Relaxed structures from a DFT study of these cases:
- an O vacancy with added 2 H near the interface of amorphous HfO2 on amorphous InGa3Zn2O8
- an O vacancy near the interface of amorphous HfO2 on amorphous InGa3Zn2O8

They can include metastable forms and reference structures, such as a clean host or a free molecule. Learned potentials proposed many of the starting structures, and made any amorphous part.

A periodic cell (Ga30H2Hf40In10O159Zn20), relaxed in r2SCAN:
261
Lattice="11 0 0 0 11 0 0 0 25.96" pbc="T T T"
Ga 0.855 4.859 0.19
O 0.616 1.336 0.358
Ga 1.812 9.351 0.539
O 4.512 5.745 0.714
O 4.287 10.989 0.653
O 0.572 8.013 0.779
O 10.256 5.832 0.943
O 3.454 8.459 0.904
Zn 4.759 1.893 0.982
In 9.723 2.442 1.082
O 7.668 9.974 1.324
Zn 7.263 0.861 1.73
O 1.824 5.507 1.676
O 7.169 5.869 1.702
Zn 7.073 7.973 1.79
In 9.762 9.837 1.822
O 1.01 10.358 1.907
Ga 1.382 1.289 2.118
O 6.207 2.61 2.137
Zn 5.715 4.571 2.087
Ga 4.496 9.77 2.09
O 3.139 2.021 2.162
Ga 0.489 6.768 2.263
O 9.04 7.791 2.306
O 0.571 3.029 2.366
O 9.315 0.873 2.47
O 8.865 3.716 2.53
Ga 8.88 5.595 2.523
In 3.453 6.771 2.455
Zn 2.619 3.839 2.678
O 5.224 8.073 2.852
O 5.751 0.048 3.004
O 1.678 7.854 3.154
O 4.233 4.899 3.353
O 3.309 10.157 3.447
O 10.569 5.78 3.547
Zn 7.561 2.838 3.629
Zn 4.029 0.997 3.685
Ga 1.467 9.66 3.716
Ga 0.159 4.056 3.886
O 1.152 0.742 4.045
O 10.302 9.647 3.956
O 8.145 6.052 4.272
In 10.069 0.776 4.514
O 1.896 4.268 4.534
In 9.072 7.941 4.469
Ga 6.724 10.637 4.494
Ga 5.461 7.861 4.705
O 7.105 8.871 4.664
O 3.453 6.902 4.849
O 8.001 0.969 4.938
O 10.216 2.929 4.998
O 6.597 3.539 5.084
Ga 3.462 5.05 5.138
O 3.676 1.901 5.278
Ga 7.204 5.172 5.543
O 1.624 9.359 5.589
O 5.848 6.386 5.695
O 5.871 0.215 6.02
In 1.907 1.127 6.014
Zn 5.064 2.848 6.147
Ga 2.773 8.054 6.094
O 4.59 8.685 6.328
O 9.808 7.864 6.387
O 10.802 0.281 6.586
Zn 0.038 9.278 6.748
Ga 7.446 1.124 6.775
Ga 10.461 3.365 6.769
O 4.053 4.467 6.79
O 10.534 5.13 7.122
Ga 4.745 10.351 7.16
O 1.073 2.602 7.252
O 7.905 5.206 7.277
Zn 5.708 7.214 7.401
O 3.021 10.951 7.435
O 6.32 2.34 7.579
O 9.099 2.328 7.585
Ga 9.101 6.634 7.572
O 2.054 7.458 7.68
O 8.293 10.771 7.782
O 7.457 7.748 8.027
Zn 0.887 5.92 8.122
Ga 9.896 0.629 8.217
In 7.72 3.65 8.703
Ga 4.162 4.567 8.689
O 0.381 9.71 8.731
O 5.774 10.39 8.675
O 4.544 6.611 8.825
Ga 7.45 9.404 8.831
Ga 2.176 10.224 8.925
Zn 1.763 2.458 8.957
O 3.721 2.774 9.136
O 10.24 6.842 9.087
Zn 5.474 1.588 9.205
O 2.365 5.385 9.422
Ga 2.875 7.347 9.412
O 5.898 4.487 9.534
O 3.508 9.13 9.573
O 1.971 0.672 10
O 9.889 0.97 10.054
O 7.219 2.068 10.08
Ga 10.689 8.522 10.086
O 8.921 9.296 10.119
In 6.157 6.524 10.223
O 6.441 8.764 10.502
O 8.892 4.272 10.553
H 7.846 6.467 10.562
O 1.436 7.769 10.629
Ga 4.907 9.893 10.641
O 1.065 3.006 10.676
O 4.902 0.723 10.829
Ga 9.596 6.116 10.855
Ga 8.294 0.935 11.039
Zn 0.466 0.401 11.131
Ga 1.798 4.667 11.096
In 3.299 1.93 11.22
Zn 7.22 3.524 11.524
O 3.437 3.997 11.66
O 0.165 5.284 11.692
Ga 7.965 8.864 11.682
O 4.873 6.676 11.847
O 0.168 9.581 11.923
In 10.238 3.177 11.984
O 7.721 10.646 12.253
O 4.572 9.415 12.39
O 8.257 2.105 12.532
Ga 1.328 8.084 12.506
Ga 4.553 5.064 12.567
H 10.079 7.381 12.594
O 10.898 1.285 12.782
O 2.767 0.911 12.949
O 6.158 4.205 12.882
O 2.223 6.42 13.009
O 7.617 7.798 13.12
Zn 5.667 8.014 13.121
O 1.297 3.635 13.397
O 10.685 7.421 13.39
Zn 10.362 10.405 13.48
Zn 3.527 10.24 13.669
O 9.723 4.283 13.75
Hf 0.443 5.437 13.859
Hf 7.375 0.851 14.092
Hf 1.456 1.835 14.127
O 2.136 8.695 14.153
O 4.359 5.244 14.45
Zn 8.5 6.873 14.631
O 5.674 2.08 14.667
O 8.91 10.709 14.727
Hf 3.236 6.946 14.794
O 4.989 7.975 14.945
Hf 5.909 4.079 14.967
O 0.559 10.944 15.101
O 6.109 10.659 15.274
O 8.358 2.169 15.352
O 7.511 5.176 15.398
O 1.752 5.616 15.448
O 2.881 2.357 15.539
O 0.1 2.402 15.643
O 10.181 5.931 15.578
O 3.352 10.585 15.573
Hf 9.338 4.003 15.795
Hf 9.871 0.881 16.115
Hf 4.581 1.067 16.105
O 7.909 7.911 16.155
Hf 1.572 9.522 16.17
Hf 6.153 8.92 16.455
O 2.691 7.719 16.645
O 0.008 8.154 16.694
O 5.56 4 16.961
O 0.016 4.178 17.139
Hf 0.723 6.271 17.094
Hf 1.817 3.066 17.161
O 5.46 7.215 17.537
O 10.163 10.426 17.499
O 5.93 1.241 17.603
O 8.476 4.348 17.614
Hf 9.152 8.54 17.713
Hf 6.871 5.689 17.79
O 9.475 1.878 17.892
O 3.517 1.996 17.916
O 7.527 9.776 17.87
O 2.192 10.137 17.907
O 4.977 9.729 18.004
O 2.237 4.868 18.059
O 1.035 1.784 18.48
Hf 3.68 8.128 18.471
O 8.253 6.91 18.668
Hf 5.306 2.911 18.772
Hf 10.024 3.695 18.913
O 10.755 5.829 18.908
O 1.65 7.563 19.002
Hf 6.401 10.979 19.225
Hf 10.062 0.451 19.256
Hf 2.68 0.56 19.317
O 6.063 4.857 19.379
O 10.133 8.508 19.532
O 3.833 6.524 19.714
O 6.923 2.151 19.778
Hf 1.77 5.666 19.935
O 4.633 0.966 19.992
O 3.236 9.472 20.117
O 8.354 10.851 20.131
O 8.799 4.582 20.216
O 0.777 10.851 20.18
O 0.704 3.933 20.299
O 4.237 3.479 20.429
Hf 9.463 6.55 20.434
O 9.845 2.128 20.461
Hf 0.965 8.826 20.531
O 6.142 9.786 20.949
O 2.359 1.685 21.109
Hf 4.736 5.358 21.189
Hf 7.623 3.277 21.297
O 0.401 6.839 21.272
O 8.056 7.724 21.31
Hf 0.543 2.333 21.541
O 2.643 5.601 21.754
Hf 8.104 9.663 21.817
Hf 4.364 9.075 21.873
O 10.276 9.52 21.929
Hf 4.214 2.042 21.992
O 6.636 4.921 21.965
O 5.305 7.211 22.026
O 2.278 8.463 22.166
O 9.139 5.721 22.43
O 6.232 2.157 22.491
O 4.205 10.993 22.514
O 8.702 2.841 22.949
O 4.242 3.996 22.9
Hf 7.244 6.694 22.934
O 0.463 3.515 23.125
Hf 1.62 6.783 23.085
O 0.432 0.958 23.218
O 7.234 8.715 23.504
O 8.674 10.788 23.502
Hf 10.665 10.177 23.752
Hf 9.63 4.429 23.893
O 3.158 1.739 24.017
O 0.288 8.215 23.951
O 4.288 8.948 24.013
Hf 7.1 2.205 24.405
O 3.104 6.382 24.396
O 0.307 5.809 24.515
O 5.799 5.973 24.451
Hf 3.911 10.884 24.554
O 6.058 0.32 24.667
Hf 1.257 2.208 24.659
O 8.497 6.514 24.704
Hf 4.137 4.495 24.793
O 1.912 10.29 24.937
O 8.017 3.922 25.082
Hf 7.488 9.982 25.161
Hf 4.64 7.468 25.35
O 5.412 3.006 25.394
Hf 10.177 7.374 25.403
O 10.662 3.508 25.518
O 2.321 3.842 25.47
O 9.598 9.426 25.524
Zn 7.183 5.487 25.807
O 8.193 1.266 25.879
O 6.303 8.385 25.956

A periodic cell (Ga30H2Hf40In10O159Zn20, charge +2), relaxed in r2SCAN:
261
Lattice="11 0 0 0 11 0 0 0 25.96" pbc="T T T"
Ga 0.882 4.837 0.204
O 0.602 1.29 0.334
Ga 1.825 9.321 0.545
O 4.307 10.976 0.644
O 4.515 5.726 0.724
O 0.618 7.961 0.77
O 10.271 5.812 0.948
O 3.475 8.45 0.906
Zn 4.762 1.882 0.972
In 9.691 2.445 1.053
O 7.686 9.952 1.336
Zn 7.262 0.846 1.723
O 1.827 5.49 1.701
O 7.175 5.862 1.687
Zn 7.092 7.958 1.774
In 9.775 9.833 1.824
O 1.01 10.336 1.91
Ga 1.372 1.28 2.083
O 3.132 2.007 2.137
O 6.213 2.616 2.129
Zn 5.701 4.571 2.077
Ga 4.508 9.766 2.083
O 0.557 3.016 2.332
Ga 0.495 6.766 2.276
O 9.07 7.788 2.302
O 9.316 0.876 2.453
Ga 8.887 5.609 2.502
In 3.455 6.767 2.45
O 8.898 3.722 2.559
Zn 2.61 3.815 2.667
O 5.235 8.072 2.848
O 5.757 0.059 2.99
O 1.685 7.862 3.159
O 4.21 4.885 3.354
O 3.329 10.164 3.45
Zn 7.541 2.861 3.618
O 10.564 5.795 3.566
Zn 4.031 1.01 3.667
Ga 1.492 9.676 3.709
Ga 0.11 4.046 3.829
O 1.155 0.768 4.029
O 10.28 9.66 3.99
O 8.118 6.094 4.227
In 10.063 0.812 4.474
O 1.843 4.203 4.538
In 9.05 7.96 4.465
Ga 6.73 10.666 4.478
Ga 5.454 7.901 4.692
O 7.1 8.905 4.698
O 3.438 6.883 4.839
O 7.996 1.007 4.922
O 10.193 2.97 5.014
O 6.572 3.58 5.075
Ga 3.385 5.037 5.103
O 3.687 1.989 5.224
Ga 7.17 5.225 5.485
O 1.605 9.36 5.574
O 5.878 6.48 5.741
O 5.878 0.239 6.011
In 1.891 1.319 5.963
Zn 5.038 2.937 6.136
Ga 2.724 8.035 6.052
O 4.527 8.718 6.281
O 10.787 0.355 6.521
O 9.701 7.921 6.451
Zn 10.98 9.348 6.617
Ga 7.453 1.147 6.75
Ga 10.385 3.412 6.774
O 3.98 4.546 6.779
Ga 4.713 10.386 7.101
O 7.971 5.191 7.16
O 0.994 2.665 7.304
O 10.506 5.145 7.325
O 3.031 0.094 7.361
Zn 5.569 7.294 7.408
O 6.282 2.334 7.553
O 9.04 2.347 7.588
Ga 9.138 6.594 7.593
O 1.995 7.457 7.649
O 8.287 10.787 7.786
Ga 9.93 0.643 8.174
Zn 0.919 5.915 8.211
O 7.418 7.548 8.269
In 7.598 3.733 8.595
O 0.353 9.877 8.627
O 5.754 10.121 8.598
Ga 4.052 4.711 8.67
Ga 7.48 9.36 8.766
Ga 2.155 10.428 8.832
O 4.507 6.785 8.921
Zn 1.662 2.66 9.02
O 3.66 2.897 9.081
Zn 5.431 1.791 9.178
O 10.176 6.971 9.212
O 5.81 4.637 9.286
Ga 2.808 7.473 9.37
O 2.345 5.497 9.52
O 3.368 9.251 9.53
O 1.909 0.816 9.966
O 9.941 1.07 10.01
In 6.402 6.512 10.03
Ga 10.721 8.725 9.972
O 7.184 2.35 10.139
O 8.932 9.403 10.067
O 8.197 4.997 10.394
O 6.497 8.682 10.515
Ga 4.91 9.879 10.471
O 4.842 0.713 10.586
O 1.326 7.832 10.575
O 1.218 3.168 10.825
Ga 9.594 6.132 10.823
Ga 8.321 1.157 10.905
Zn 0.488 0.437 11.147
In 3.345 2.069 11.107
Ga 1.901 4.905 11.335
O 3.598 4.125 11.608
H 8.92 7.306 11.61
Ga 7.915 9.199 11.61
Zn 7.426 3.713 11.734
O 10.955 5.241 11.662
O 0.038 9.593 11.799
O 5.715 6.398 11.964
O 7.52 10.958 12.072
O 4.531 9.324 12.21
In 10.566 3.043 12.269
O 8.605 2.227 12.418
Ga 4.91 4.898 12.549
Ga 1.197 8.083 12.455
O 2.118 6.325 12.749
O 3.143 1.113 12.898
O 0.292 1.166 12.963
Zn 5.673 8.014 13.036
O 6.137 3.649 13.126
O 7.666 8.441 13.273
Zn 10.395 10.425 13.43
O 1.291 3.684 13.475
O 10.743 7.448 13.485
Zn 3.533 10.273 13.469
O 9.651 4.275 13.781
Hf 0.264 5.5 13.881
H 7.789 9.155 13.928
Hf 7.371 1.019 14.04
O 2.24 8.672 13.953
Hf 1.948 1.949 14.23
O 4.292 5.263 14.279
O 8.801 10.764 14.539
Hf 3.179 6.915 14.634
O 4.976 7.884 14.835
O 5.73 1.873 15.008
Zn 9.718 7.831 15.054
Hf 5.317 3.816 15.248
O 0.166 10.319 15.176
O 6.185 10.479 15.156
O 8.553 2.172 15.283
O 1.673 5.714 15.327
O 2.987 10.96 15.28
O 3.221 2.898 15.525
O 7.046 4.928 15.646
Hf 8.911 4.189 15.723
O 10.092 5.906 15.657
O 0.729 1.78 15.854
O 8.119 8.108 16.047
Hf 9.947 0.791 16.065
Hf 1.655 9.461 16.121
Hf 4.733 0.549 16.3
Hf 6.178 8.712 16.319
O 2.716 7.669 16.542
O 10.968 8.073 16.728
O 0.022 3.999 16.959
Hf 0.694 6.149 17.087
Hf 1.886 2.96 17.214
O 5.298 3.945 17.233
O 4.649 9.698 17.286
O 5.502 7.139 17.527
O 9.835 10.384 17.535
O 6.026 1.084 17.74
O 8.448 4.264 17.686
O 9.609 1.834 17.826
O 3.521 1.728 17.866
Hf 6.78 5.497 17.88
Hf 8.993 8.51 17.894
O 2.055 10.173 17.857
O 2.194 4.823 18.01
O 7.22 9.509 18.085
Hf 3.688 8.001 18.404
O 1.069 1.788 18.682
O 8.18 6.783 18.675
Hf 10.098 3.623 18.841
Hf 5.276 2.741 18.901
O 10.753 5.723 18.864
O 1.695 7.501 18.982
Hf 10.199 0.462 19.223
Hf 6.583 0 19.424
Hf 2.708 0.463 19.363
O 6.141 4.646 19.548
O 3.88 6.38 19.638
O 10.127 8.36 19.575
O 7 2.059 19.847
Hf 1.813 5.604 19.935
O 3.523 9.399 19.947
O 4.687 0.915 20.038
O 8.511 10.768 20.146
O 8.873 4.476 20.21
O 0.84 10.7 20.171
O 0.748 3.912 20.313
Hf 9.467 6.423 20.447
O 9.889 2.074 20.451
O 4.149 3.41 20.452
Hf 0.905 8.712 20.546
O 2.374 1.574 21.147
O 6.252 9.793 21.062
Hf 4.758 5.288 21.222
Hf 7.648 3.282 21.316
O 0.418 6.728 21.27
O 8.103 7.656 21.322
Hf 0.579 2.316 21.534
O 2.691 5.584 21.749
Hf 4.425 9.024 21.852
Hf 8.219 9.592 21.872
O 6.645 4.879 22.049
O 5.341 7.168 21.993
O 10.357 9.432 21.968
Hf 4.206 1.994 22.054
O 2.335 8.407 22.056
O 9.148 5.644 22.422
O 6.228 2.13 22.496
O 4.201 10.935 22.51
O 4.247 3.966 22.919
O 8.7 2.817 22.972
Hf 7.282 6.651 22.951
O 0.481 3.486 23.13
Hf 1.666 6.747 23.09
O 0.469 0.932 23.217
O 7.327 8.662 23.536
O 8.757 10.745 23.52
Hf 10.752 10.148 23.792
Hf 9.651 4.391 23.919
O 3.187 1.695 24.032
O 0.371 8.18 23.966
O 4.31 8.892 23.994
Hf 7.103 2.172 24.403
O 3.135 6.353 24.397
O 0.345 5.774 24.513
O 5.829 5.953 24.472
Hf 3.936 10.827 24.549
O 6.081 0.275 24.64
Hf 1.276 2.185 24.66
O 8.555 6.424 24.698
Hf 4.154 4.475 24.814
O 1.921 10.251 24.934
O 8.074 3.841 25.157
Hf 7.535 9.972 25.171
O 5.434 2.984 25.393
Hf 10.218 7.339 25.398
Hf 4.673 7.445 25.362
O 10.701 3.485 25.527
O 2.349 3.811 25.491
O 9.652 9.389 25.541
Zn 7.216 5.426 25.805
O 8.191 1.203 25.872
O 6.322 8.384 25.951

A periodic cell (Ga30H2Hf40In10O159Zn20, charge +1, net moment 1 μB), relaxed in r2SCAN:
261
Lattice="11 0 0 0 11 0 0 0 25.96" pbc="T T T"
Ga 0.85 4.909 0.168
O 0.604 1.413 0.452
Ga 1.819 9.367 0.546
O 4.367 10.943 0.637
O 4.527 5.738 0.729
O 0.564 8.042 0.801
Zn 4.825 1.849 0.935
O 3.45 8.451 0.903
O 10.262 5.849 0.955
In 9.695 2.43 1.056
O 7.692 9.957 1.329
O 1.829 5.577 1.645
O 7.202 5.842 1.707
Zn 7.292 0.836 1.762
Zn 7.108 7.951 1.771
In 9.779 9.824 1.855
O 1.012 10.361 1.924
Zn 5.724 4.551 2.031
O 3.187 1.96 2.078
O 6.217 2.599 2.139
Ga 4.537 9.759 2.094
Ga 1.407 1.299 2.171
Zn 2.668 3.832 2.307
Ga 0.476 6.802 2.284
O 9.073 7.788 2.328
In 3.468 6.788 2.426
O 9.344 0.868 2.484
O 8.888 3.672 2.527
Ga 8.92 5.544 2.528
O 0.791 3.123 2.551
O 5.286 8.07 2.813
O 5.787 0.038 3.014
O 1.681 7.856 3.207
O 4.141 4.746 3.271
O 3.34 10.176 3.44
Zn 4.092 1.031 3.649
Zn 7.536 2.867 3.63
O 10.601 5.771 3.571
Ga 1.497 9.682 3.712
O 10.297 9.629 4.034
O 1.157 0.727 4.054
Ga 0.322 4.127 4.052
O 8.164 6.013 4.27
In 10.059 0.786 4.527
In 9.065 7.904 4.489
Ga 6.72 10.589 4.515
O 3.629 6.867 4.679
Ga 5.501 7.787 4.676
O 7.112 8.825 4.722
O 7.997 0.904 4.995
O 10.284 2.937 5.044
O 6.623 3.539 5.135
O 1.794 4.628 5.111
Ga 3.62 4.983 5.065
O 3.661 2.059 5.161
Ga 7.29 5.157 5.603
O 1.663 9.348 5.587
O 5.883 6.32 5.727
Ga 2.758 7.948 5.895
O 5.814 0.161 6.023
In 1.951 1.188 5.968
Zn 5.079 2.813 6.17
O 4.546 8.617 6.286
O 9.781 7.778 6.448
O 10.801 0.281 6.584
Zn 10.991 9.267 6.578
Ga 7.413 1 6.813
Ga 10.426 3.199 6.852
O 3.986 4.441 6.853
Zn 1.671 5.055 7.109
Ga 4.678 10.261 7.142
O 1.171 2.65 7.265
O 10.747 4.928 7.337
O 8.099 5.143 7.291
O 2.051 7.053 7.323
O 3.015 0.044 7.405
Zn 5.521 7.168 7.389
Ga 9.557 6.327 7.537
O 6.287 2.247 7.601
O 9.076 2.175 7.639
O 8.241 10.614 7.838
Ga 9.883 0.431 8.249
O 7.105 7.6 8.419
In 7.676 3.534 8.658
O 0.262 9.71 8.662
O 5.687 10.327 8.684
Ga 4.202 4.515 8.803
Ga 2.086 10.233 8.799
O 4.453 6.502 8.862
Ga 7.337 9.343 8.936
Zn 1.787 2.377 9.004
Ga 2.666 7.147 9.095
Zn 5.426 1.369 9.233
O 3.794 2.692 9.22
O 3.384 8.996 9.221
O 2.336 5.181 9.277
O 10.002 6.862 9.278
O 6.021 4.554 9.617
O 1.945 0.587 10.021
Ga 10.672 8.515 10.029
O 9.812 0.79 10.091
O 7.095 1.988 10.101
In 6.218 6.618 10.133
O 8.819 9.129 10.303
O 1.4 7.7 10.407
O 8.858 4.039 10.463
O 0.911 2.969 10.643
Ga 4.559 9.717 10.562
Ga 9.478 5.761 10.667
O 6.213 8.782 10.71
O 4.786 0.501 10.892
Ga 1.645 4.64 10.944
Zn 0.42 0.324 11.13
Ga 8.24 0.949 11.065
H 8.108 6.464 11.191
In 3.318 1.889 11.264
Zn 7.11 3.472 11.485
O 3.293 4.011 11.623
O 0.042 5.397 11.611
O 4.966 6.602 11.797
Ga 7.74 9.01 11.821
O 0.222 9.376 11.923
In 10.222 3.094 12.088
O 3.571 9.14 12.1
Ga 1.882 8.26 12.186
O 7.534 10.757 12.309
O 8.284 2.138 12.53
Ga 4.47 5.022 12.515
H 10.28 7.905 12.744
O 10.95 1.178 12.793
O 6.046 4.119 12.85
O 2.143 6.538 12.948
O 2.836 0.967 13.041
Zn 5.588 7.751 13.178
O 7.488 7.888 13.189
O 1.167 3.675 13.319
O 10.238 7.322 13.511
Zn 10.51 10.328 13.549
O 9.672 4.327 13.734
Zn 3.421 10.2 13.727
Hf 0.353 5.555 13.799
Hf 7.378 0.883 14.146
Hf 1.457 1.911 14.136
O 2.006 8.7 14.271
O 4.351 5.355 14.386
Zn 8.559 6.969 14.606
O 5.686 2.121 14.691
O 8.957 10.722 14.696
Hf 3.137 7.004 14.805
O 4.875 8.129 14.874
Hf 5.867 4.135 14.957
O 0.607 10.994 15.134
O 6.113 10.687 15.266
O 8.381 2.175 15.374
O 7.486 5.195 15.375
O 1.709 5.626 15.379
O 2.875 2.43 15.533
O 0.083 2.437 15.616
O 10.201 5.91 15.61
O 3.362 10.607 15.609
Hf 9.334 4.024 15.79
Hf 9.892 0.89 16.118
Hf 4.573 1.109 16.105
O 7.893 7.901 16.17
Hf 1.516 9.522 16.226
Hf 6.158 8.95 16.459
O 2.65 7.697 16.68
O 10.984 8.134 16.714
O 5.528 4.019 16.942
Hf 0.719 6.247 17.085
Hf 1.823 3.077 17.184
O 0.017 4.159 17.164
O 5.441 7.228 17.458
O 10.239 10.422 17.489
O 5.927 1.254 17.599
O 8.468 4.36 17.603
Hf 9.154 8.546 17.723
Hf 6.874 5.718 17.757
O 7.554 9.824 17.829
O 9.48 1.87 17.9
O 3.523 2.004 17.912
O 2.25 10.101 17.942
O 2.238 4.89 18.048
O 5.02 9.722 18.036
O 1.048 1.758 18.469
Hf 3.672 8.154 18.477
O 8.242 6.927 18.672
Hf 5.316 2.935 18.764
Hf 10.014 3.695 18.919
O 10.754 5.84 18.91
O 1.651 7.583 19.039
Hf 6.413 0 19.223
Hf 10.081 0.449 19.258
Hf 2.692 0.56 19.328
O 6.062 4.884 19.35
O 10.128 8.525 19.541
O 3.846 6.543 19.698
O 6.934 2.174 19.77
Hf 1.769 5.681 19.938
O 4.644 0.985 19.996
O 3.259 9.486 20.141
O 8.363 10.855 20.122
O 8.796 4.593 20.213
O 0.792 10.854 20.192
O 0.708 3.938 20.298
O 4.243 3.496 20.417
Hf 9.463 6.558 20.436
O 9.866 2.127 20.464
Hf 0.966 8.835 20.551
O 6.151 9.806 20.953
O 2.362 1.696 21.119
Hf 4.745 5.378 21.169
Hf 7.628 3.29 21.298
O 0.398 6.843 21.288
O 8.057 7.731 21.314
Hf 0.553 2.35 21.561
O 2.656 5.623 21.746
Hf 8.103 9.674 21.815
Hf 4.378 9.091 21.878
O 10.277 9.525 21.938
Hf 4.224 2.057 21.983
O 6.638 4.935 21.953
O 5.308 7.222 22.033
O 2.285 8.478 22.177
O 9.139 5.722 22.431
O 4.21 0.012 22.521
O 6.243 2.172 22.486
O 8.723 2.849 22.941
O 4.242 4.005 22.887
Hf 7.249 6.702 22.934
Hf 1.635 6.799 23.085
O 0.498 3.525 23.157
O 0.428 0.979 23.255
O 7.238 8.723 23.502
O 8.668 10.807 23.498
Hf 10.655 10.191 23.753
Hf 9.643 4.437 23.892
O 3.17 1.769 24.042
O 0.319 8.242 23.974
O 4.278 8.957 24.025
Hf 7.125 2.198 24.39
O 3.112 6.369 24.402
O 0.309 5.831 24.509
O 5.805 5.962 24.458
O 6.074 0.333 24.647
Hf 3.926 10.901 24.555
Hf 1.272 2.208 24.699
O 8.51 6.52 24.704
Hf 4.151 4.488 24.776
O 1.915 10.364 24.979
O 8.047 3.911 25.09
Hf 7.492 9.984 25.164
Hf 4.649 7.472 25.343
O 5.445 3.014 25.381
Hf 10.181 7.397 25.405
O 10.676 3.531 25.538
O 2.341 3.848 25.542
O 9.594 9.434 25.511
Zn 7.206 5.483 25.803
O 8.197 1.254 25.886
O 6.32 8.373 25.944
